Relaxed structures from a DFT study of Ir(cyclo[CCHCHCHCH]) adsorbed on Ir(111)

They can include metastable forms and reference structures, such as a clean host or a free molecule. Learned potentials proposed many of the starting structures, and made any amorphous part.

A slab (C5H4Ir97), relaxed in rev-vdW-DF2 with the first 64 atoms held:
106
Lattice="10.9144 0 0 -5.4572 9.4522 0 0 0 30" pbc="T T F"
Ir 1.364 0.788 6
Ir 4.093 0.788 6
Ir 6.822 0.788 6
Ir 9.55 0.788 6
Ir 0 3.151 6
Ir 2.729 3.151 6
Ir 5.457 3.151 6
Ir 8.186 3.151 6
Ir -1.364 5.514 6
Ir 1.364 5.514 6
Ir 4.093 5.514 6
Ir 6.822 5.514 6
Ir -2.729 7.877 6
Ir 0 7.877 6
Ir 2.729 7.877 6
Ir 5.457 7.877 6
Ir 0 0 8.228
Ir 2.729 0 8.228
Ir 5.457 0 8.228
Ir 8.186 0 8.228
Ir -1.364 2.363 8.228
Ir 1.364 2.363 8.228
Ir 4.093 2.363 8.228
Ir 6.822 2.363 8.228
Ir -2.729 4.726 8.228
Ir 0 4.726 8.228
Ir 2.729 4.726 8.228
Ir 5.457 4.726 8.228
Ir -4.093 7.089 8.228
Ir -1.364 7.089 8.228
Ir 1.364 7.089 8.228
Ir 4.093 7.089 8.228
Ir 0 1.575 10.456
Ir 2.729 1.575 10.456
Ir 5.457 1.575 10.456
Ir 8.186 1.575 10.456
Ir -1.364 3.938 10.456
Ir 1.364 3.938 10.456
Ir 4.093 3.938 10.456
Ir 6.822 3.938 10.456
Ir -2.729 6.301 10.456
Ir 0 6.301 10.456
Ir 2.729 6.301 10.456
Ir 5.457 6.301 10.456
Ir -4.093 8.665 10.456
Ir -1.364 8.665 10.456
Ir 1.364 8.665 10.456
Ir 4.093 8.665 10.456
Ir 1.364 0.788 12.684
Ir 4.093 0.788 12.684
Ir 6.822 0.788 12.684
Ir 9.55 0.788 12.684
Ir 0 3.151 12.684
Ir 2.729 3.151 12.684
Ir 5.457 3.151 12.684
Ir 8.186 3.151 12.684
Ir -1.364 5.514 12.684
Ir 1.364 5.514 12.684
Ir 4.093 5.514 12.684
Ir 6.822 5.514 12.684
Ir -2.729 7.877 12.684
Ir 0 7.877 12.684
Ir 2.729 7.877 12.684
Ir 5.457 7.877 12.684
Ir -1.357 2.355 14.891
Ir 1.367 2.356 14.89
Ir 4.1 2.365 14.889
Ir 6.829 2.369 14.895
Ir -2.728 4.74 14.902
Ir -0.003 4.731 14.894
Ir 2.743 4.726 14.89
Ir 5.469 4.747 14.913
Ir -4.088 7.079 14.928
Ir -1.381 7.074 14.939
Ir 1.352 7.079 14.92
Ir 4.111 7.078 14.918
Ir -5.438 9.43 14.905
Ir -2.732 9.429 14.916
Ir -0.007 9.436 14.898
Ir 2.734 9.43 14.896
Ir 6.843 3.888 17.048
Ir 0.008 1.573 17.074
Ir 2.732 1.605 17.072
Ir 5.481 1.593 17.072
Ir 8.197 1.557 17.074
Ir -1.331 3.887 17.064
Ir 1.379 3.922 17.075
Ir 4.091 3.921 17.07
Ir 0.096 6.227 17.144
Ir 2.747 6.277 17.086
Ir 1.375 8.658 17.11
Ir 4.071 8.681 17.063
Ir -1.346 8.813 17.095
Ir -2.708 6.231 17.248
Ir -4.074 8.685 17.154
Ir 5.431 6.296 17.278
Ir -0.942 7.463 19.073
C -3.99 8.062 19.205
C 7.5 5.732 19.319
C 6.02 5.839 19.34
C -2.855 7.067 19.281
C 5.685 7.235 19.299
H 8.025 4.858 19.705
H 4.751 7.643 19.689
H 5.39 5.069 19.788
H -3.93 8.962 19.829

A slab (C5H4Ir97), relaxed in rev-vdW-DF2 with the first 64 atoms held:
106
Lattice="10.9144 0 0 -5.4572 9.4522 0 0 0 30" pbc="T T F"
Ir 1.364 0.788 6
Ir 4.093 0.788 6
Ir 6.822 0.788 6
Ir 9.55 0.788 6
Ir 0 3.151 6
Ir 2.729 3.151 6
Ir 5.457 3.151 6
Ir 8.186 3.151 6
Ir -1.364 5.514 6
Ir 1.364 5.514 6
Ir 4.093 5.514 6
Ir 6.822 5.514 6
Ir -2.729 7.877 6
Ir 0 7.877 6
Ir 2.729 7.877 6
Ir 5.457 7.877 6
Ir 0 0 8.228
Ir 2.729 0 8.228
Ir 5.457 0 8.228
Ir 8.186 0 8.228
Ir -1.364 2.363 8.228
Ir 1.364 2.363 8.228
Ir 4.093 2.363 8.228
Ir 6.822 2.363 8.228
Ir -2.729 4.726 8.228
Ir 0 4.726 8.228
Ir 2.729 4.726 8.228
Ir 5.457 4.726 8.228
Ir -4.093 7.089 8.228
Ir -1.364 7.089 8.228
Ir 1.364 7.089 8.228
Ir 4.093 7.089 8.228
Ir 0 1.575 10.456
Ir 2.729 1.575 10.456
Ir 5.457 1.575 10.456
Ir 8.186 1.575 10.456
Ir -1.364 3.938 10.456
Ir 1.364 3.938 10.456
Ir 4.093 3.938 10.456
Ir 6.822 3.938 10.456
Ir -2.729 6.301 10.456
Ir 0 6.301 10.456
Ir 2.729 6.301 10.456
Ir 5.457 6.301 10.456
Ir -4.093 8.665 10.456
Ir -1.364 8.665 10.456
Ir 1.364 8.665 10.456
Ir 4.093 8.665 10.456
Ir 1.364 0.788 12.684
Ir 4.093 0.788 12.684
Ir 6.822 0.788 12.684
Ir 9.55 0.788 12.684
Ir 0 3.151 12.684
Ir 2.729 3.151 12.684
Ir 5.457 3.151 12.684
Ir 8.186 3.151 12.684
Ir -1.364 5.514 12.684
Ir 1.364 5.514 12.684
Ir 4.093 5.514 12.684
Ir 6.822 5.514 12.684
Ir -2.729 7.877 12.684
Ir 0 7.877 12.684
Ir 2.729 7.877 12.684
Ir 5.457 7.877 12.684
Ir 1.36 2.357 14.891
Ir 4.099 2.36 14.896
Ir 6.828 2.362 14.901
Ir 9.542 2.36 14.906
Ir -2.722 4.742 14.918
Ir 0.001 4.725 14.896
Ir 2.736 4.724 14.897
Ir 5.47 4.728 14.898
Ir -4.075 7.079 14.91
Ir -1.364 7.083 14.894
Ir 1.367 7.1 14.916
Ir 4.097 7.091 14.903
Ir -2.726 9.445 14.9
Ir 0.011 9.438 14.918
Ir 2.705 9.432 14.922
Ir 5.453 9.439 14.91
Ir 0.07 6.219 17.043
Ir -1.399 8.741 17.048
Ir 0.004 1.565 17.082
Ir 2.726 1.589 17.072
Ir 5.468 1.593 17.076
Ir 8.181 1.564 17.086
Ir -1.351 3.895 17.089
Ir 1.382 3.909 17.073
Ir 4.112 3.933 17.08
Ir 6.835 3.947 17.087
Ir 2.766 6.282 17.071
Ir 5.482 6.292 17.092
Ir -4.12 8.674 17.081
Ir 4.093 8.653 17.093
Ir -2.732 6.287 17.267
Ir 1.368 8.654 17.352
Ir -1.214 7.145 19.08
C 0.737 8.28 19.262
H 4.763 0.528 19.718
H 1.515 6.198 19.71
C 0.828 7.001 19.973
C -0.334 8.987 19.976
C -0.125 6.945 21.039
C -0.846 8.182 21.044
H -0.272 6.109 21.719
H -1.643 8.462 21.727

A slab (C5H4Ir97), relaxed in rev-vdW-DF2 with the first 64 atoms held:
106
Lattice="10.9144 0 0 -5.4572 9.4522 0 0 0 30" pbc="T T F"
Ir 1.364 0.788 6
Ir 4.093 0.788 6
Ir 6.822 0.788 6
Ir 9.55 0.788 6
Ir 0 3.151 6
Ir 2.729 3.151 6
Ir 5.457 3.151 6
Ir 8.186 3.151 6
Ir -1.364 5.514 6
Ir 1.364 5.514 6
Ir 4.093 5.514 6
Ir 6.822 5.514 6
Ir -2.729 7.877 6
Ir 0 7.877 6
Ir 2.729 7.877 6
Ir 5.457 7.877 6
Ir 0 0 8.228
Ir 2.729 0 8.228
Ir 5.457 0 8.228
Ir 8.186 0 8.228
Ir -1.364 2.363 8.228
Ir 1.364 2.363 8.228
Ir 4.093 2.363 8.228
Ir 6.822 2.363 8.228
Ir -2.729 4.726 8.228
Ir 0 4.726 8.228
Ir 2.729 4.726 8.228
Ir 5.457 4.726 8.228
Ir -4.093 7.089 8.228
Ir -1.364 7.089 8.228
Ir 1.364 7.089 8.228
Ir 4.093 7.089 8.228
Ir 0 1.575 10.456
Ir 2.729 1.575 10.456
Ir 5.457 1.575 10.456
Ir 8.186 1.575 10.456
Ir -1.364 3.938 10.456
Ir 1.364 3.938 10.456
Ir 4.093 3.938 10.456
Ir 6.822 3.938 10.456
Ir -2.729 6.301 10.456
Ir 0 6.301 10.456
Ir 2.729 6.301 10.456
Ir 5.457 6.301 10.456
Ir -4.093 8.665 10.456
Ir -1.364 8.665 10.456
Ir 1.364 8.665 10.456
Ir 4.093 8.665 10.456
Ir 1.364 0.788 12.684
Ir 4.093 0.788 12.684
Ir 6.822 0.788 12.684
Ir 9.55 0.788 12.684
Ir 0 3.151 12.684
Ir 2.729 3.151 12.684
Ir 5.457 3.151 12.684
Ir 8.186 3.151 12.684
Ir -1.364 5.514 12.684
Ir 1.364 5.514 12.684
Ir 4.093 5.514 12.684
Ir 6.822 5.514 12.684
Ir -2.729 7.877 12.684
Ir 0 7.877 12.684
Ir 2.729 7.877 12.684
Ir 5.457 7.877 12.684
Ir 5.465 0.022 14.92
Ir 8.189 0.023 14.923
Ir 4.11 2.35 14.914
Ir 9.54 2.344 14.917
Ir 1.366 2.354 14.899
Ir 6.824 2.365 14.926
Ir -2.723 4.722 14.891
Ir -0.001 4.715 14.884
Ir 2.737 4.718 14.886
Ir 5.462 4.724 14.889
Ir -1.374 7.081 14.915
Ir 1.369 7.103 14.889
Ir 4.109 7.085 14.918
Ir 6.825 7.076 14.909
Ir -2.723 9.441 14.902
Ir 5.459 9.444 14.899
Ir -1.291 3.93 17.047
Ir 4.04 3.936 17.047
Ir 0.036 1.552 17.081
Ir 2.717 1.551 17.081
Ir 1.374 3.934 17.076
Ir 6.831 3.924 17.06
Ir 0.023 6.29 17.074
Ir 2.728 6.289 17.073
Ir -1.374 8.64 17.078
Ir 1.372 8.612 17.055
Ir 4.118 8.639 17.086
Ir -4.084 8.656 17.1
Ir -2.647 6.291 17.174
Ir 5.403 6.297 17.171
Ir 5.435 1.547 17.289
Ir 8.232 1.54 17.29
C 6.829 3.503 19.115
Ir 6.827 5.515 19.114
C 5.639 2.6 19.261
C 8.021 2.603 19.262
C 6.088 1.237 19.363
C 7.578 1.24 19.367
H 4.675 2.956 19.628
H 8.986 2.963 19.622
H 5.522 0.442 19.851
H 8.147 0.449 19.857

A slab (C5H4Ir97), relaxed in rev-vdW-DF2 with the first 64 atoms held:
106
Lattice="10.9144 0 0 -5.4572 9.4522 0 0 0 30" pbc="T T F"
Ir 1.364 0.788 6
Ir 4.093 0.788 6
Ir 6.822 0.788 6
Ir 9.55 0.788 6
Ir 0 3.151 6
Ir 2.729 3.151 6
Ir 5.457 3.151 6
Ir 8.186 3.151 6
Ir -1.364 5.514 6
Ir 1.364 5.514 6
Ir 4.093 5.514 6
Ir 6.822 5.514 6
Ir -2.729 7.877 6
Ir 0 7.877 6
Ir 2.729 7.877 6
Ir 5.457 7.877 6
Ir 0 0 8.228
Ir 2.729 0 8.228
Ir 5.457 0 8.228
Ir 8.186 0 8.228
Ir -1.364 2.363 8.228
Ir 1.364 2.363 8.228
Ir 4.093 2.363 8.228
Ir 6.822 2.363 8.228
Ir -2.729 4.726 8.228
Ir 0 4.726 8.228
Ir 2.729 4.726 8.228
Ir 5.457 4.726 8.228
Ir -4.093 7.089 8.228
Ir -1.364 7.089 8.228
Ir 1.364 7.089 8.228
Ir 4.093 7.089 8.228
Ir 0 1.575 10.456
Ir 2.729 1.575 10.456
Ir 5.457 1.575 10.456
Ir 8.186 1.575 10.456
Ir -1.364 3.938 10.456
Ir 1.364 3.938 10.456
Ir 4.093 3.938 10.456
Ir 6.822 3.938 10.456
Ir -2.729 6.301 10.456
Ir 0 6.301 10.456
Ir 2.729 6.301 10.456
Ir 5.457 6.301 10.456
Ir -4.093 8.665 10.456
Ir -1.364 8.665 10.456
Ir 1.364 8.665 10.456
Ir 4.093 8.665 10.456
Ir 1.364 0.788 12.684
Ir 4.093 0.788 12.684
Ir 6.822 0.788 12.684
Ir 9.55 0.788 12.684
Ir 0 3.151 12.684
Ir 2.729 3.151 12.684
Ir 5.457 3.151 12.684
Ir 8.186 3.151 12.684
Ir -1.364 5.514 12.684
Ir 1.364 5.514 12.684
Ir 4.093 5.514 12.684
Ir 6.822 5.514 12.684
Ir -2.729 7.877 12.684
Ir 0 7.877 12.684
Ir 2.729 7.877 12.684
Ir 5.457 7.877 12.684
Ir 0.011 0.003 14.9
Ir 8.192 0 14.889
Ir -1.348 2.365 14.9
Ir 1.38 2.38 14.912
Ir 4.104 2.369 14.896
Ir 6.827 2.372 14.899
Ir 0.02 4.719 14.918
Ir 2.732 4.727 14.922
Ir 5.446 4.717 14.909
Ir 8.185 4.717 14.945
Ir -1.358 7.066 14.894
Ir 1.379 7.071 14.905
Ir 4.088 7.082 14.896
Ir 6.826 7.071 14.903
Ir -2.721 9.446 14.888
Ir 0.008 9.438 14.897
Ir 2.749 1.508 17.049
Ir 5.465 6.388 17.047
Ir 5.498 1.513 17.065
Ir 0.025 1.568 17.086
Ir 8.203 1.569 17.075
Ir -1.297 3.914 17.106
Ir -0.004 6.299 17.079
Ir 2.763 6.358 17.148
Ir -1.351 8.631 17.08
Ir -4.059 8.671 17.08
Ir 1.382 8.656 17.073
Ir 4.111 8.691 17.064
Ir 4.147 3.851 17.151
Ir 6.874 3.875 17.168
Ir -2.728 6.272 17.179
Ir 1.395 3.921 17.261
C 2.714 4.312 18.793
Ir 6.216 5.393 19.12
C 2.984 5.725 19.192
C 3.781 3.484 19.324
H 3.691 2.41 19.497
H 2.17 6.261 19.701
C 4.264 5.694 19.996
C 4.684 4.321 20.158
H 4.43 6.468 20.754
H 5.136 3.904 21.065

A slab (C5H4Ir97), relaxed in rev-vdW-DF2 with the first 64 atoms held:
106
Lattice="10.9144 0 0 -5.4572 9.4522 0 0 0 30" pbc="T T F"
Ir 1.364 0.788 6
Ir 4.093 0.788 6
Ir 6.822 0.788 6
Ir 9.55 0.788 6
Ir 0 3.151 6
Ir 2.729 3.151 6
Ir 5.457 3.151 6
Ir 8.186 3.151 6
Ir -1.364 5.514 6
Ir 1.364 5.514 6
Ir 4.093 5.514 6
Ir 6.822 5.514 6
Ir -2.729 7.877 6
Ir 0 7.877 6
Ir 2.729 7.877 6
Ir 5.457 7.877 6
Ir 0 0 8.228
Ir 2.729 0 8.228
Ir 5.457 0 8.228
Ir 8.186 0 8.228
Ir -1.364 2.363 8.228
Ir 1.364 2.363 8.228
Ir 4.093 2.363 8.228
Ir 6.822 2.363 8.228
Ir -2.729 4.726 8.228
Ir 0 4.726 8.228
Ir 2.729 4.726 8.228
Ir 5.457 4.726 8.228
Ir -4.093 7.089 8.228
Ir -1.364 7.089 8.228
Ir 1.364 7.089 8.228
Ir 4.093 7.089 8.228
Ir 0 1.575 10.456
Ir 2.729 1.575 10.456
Ir 5.457 1.575 10.456
Ir 8.186 1.575 10.456
Ir -1.364 3.938 10.456
Ir 1.364 3.938 10.456
Ir 4.093 3.938 10.456
Ir 6.822 3.938 10.456
Ir -2.729 6.301 10.456
Ir 0 6.301 10.456
Ir 2.729 6.301 10.456
Ir 5.457 6.301 10.456
Ir -4.093 8.665 10.456
Ir -1.364 8.665 10.456
Ir 1.364 8.665 10.456
Ir 4.093 8.665 10.456
Ir 1.364 0.788 12.684
Ir 4.093 0.788 12.684
Ir 6.822 0.788 12.684
Ir 9.55 0.788 12.684
Ir 0 3.151 12.684
Ir 2.729 3.151 12.684
Ir 5.457 3.151 12.684
Ir 8.186 3.151 12.684
Ir -1.364 5.514 12.684
Ir 1.364 5.514 12.684
Ir 4.093 5.514 12.684
Ir 6.822 5.514 12.684
Ir -2.729 7.877 12.684
Ir 0 7.877 12.684
Ir 2.729 7.877 12.684
Ir 5.457 7.877 12.684
Ir 2.737 0.015 14.912
Ir 5.467 0 14.909
Ir -1.359 2.357 14.891
Ir 1.382 2.355 14.913
Ir 4.089 2.356 14.902
Ir 6.821 2.354 14.9
Ir 0.013 4.723 14.901
Ir 2.739 4.729 14.909
Ir 5.454 4.727 14.897
Ir 8.186 4.722 14.89
Ir -4.092 7.094 14.89
Ir -1.356 7.094 14.901
Ir 1.38 7.093 14.9
Ir 4.101 7.112 14.925
Ir 2.751 9.44 14.918
Ir 5.456 9.446 14.901
Ir -0.031 1.623 17.047
Ir -4.049 8.604 17.047
Ir 5.452 1.573 17.088
Ir 8.187 1.583 17.063
Ir 4.097 3.919 17.083
Ir 6.826 3.93 17.077
Ir -1.365 3.95 17.069
Ir 1.382 3.966 17.097
Ir -2.711 6.28 17.07
Ir 0.019 6.298 17.08
Ir 2.745 6.308 17.091
Ir 5.482 6.28 17.069
Ir -1.316 8.645 17.09
Ir 1.39 8.658 17.096
Ir 2.734 1.562 17.298
Ir 4.123 8.668 17.377
Ir 1.295 0.748 19.139
C 4.792 9.051 19.261
H 9.463 1.676 19.719
H 6.226 7.352 19.711
C 10.15 0.874 19.979
C 5.861 8.343 19.975
C 0.161 0.91 21.073
C -4.572 9.129 21.072
H 0.292 1.736 21.768
H -3.787 8.841 21.766
